Relaxed structures: I4/mmm In(001) on Fm-3m KBr(100)

2 cells of In(001) on 1 of KBr(100), with [1-10] along [011]; the film is strained by −1.0% and −1.0% in the plane and +2.6% along its normal. The learned potential PET-MAD placed the film on the substrate, for up to three pairs of terminations. DFT then relaxed up to 6 Å on each side of the interface, with the rest of the substrate held and the rest of the film rigid, and the same atoms of each slab alone.

The interface (Br6In10K6), relaxed in r2SCAN+rVV10:
22
Lattice="4.6282 0 0 0 4.6282 0 0 0 43.2" pbc="T T F"
K 2.315 2.314 6.981
Br 0 4.626 6.964
K 0.012 0.008 10.235
Br 2.309 2.313 10.245
Br 0 0 13.516
K 2.314 2.314 13.516
K 0 0 16.788
Br 2.314 2.314 16.788
K 2.323 2.307 20.046
Br 0.009 4.621 20.059
Br 2.333 2.305 23.306
K 0.02 4.62 23.298
In 2.385 0.037 26.686
In 0.075 2.349 26.687
In 0.097 0.041 29.107
In 2.413 2.356 29.098
In 2.561 0.059 31.526
In 0.247 2.373 31.526
In 0.247 0.053 33.906
In 2.561 2.367 33.906
In 2.561 0.056 36.3
In 0.247 2.37 36.3

The strained slab of I4/mmm In(001) alone (In10), relaxed in r2SCAN+rVV10:
10
Lattice="4.6282 0 0 0 4.6282 0 0 0 23.04" pbc="T T F"
In 2.557 0.062 6.746
In 0.243 2.376 6.746
In 0.243 0.06 9.141
In 2.557 2.374 9.141
In 2.559 0.061 11.52
In 0.245 2.376 11.52
In 0.244 0.056 13.899
In 2.558 2.37 13.899
In 2.558 0.059 16.294
In 0.244 2.373 16.294
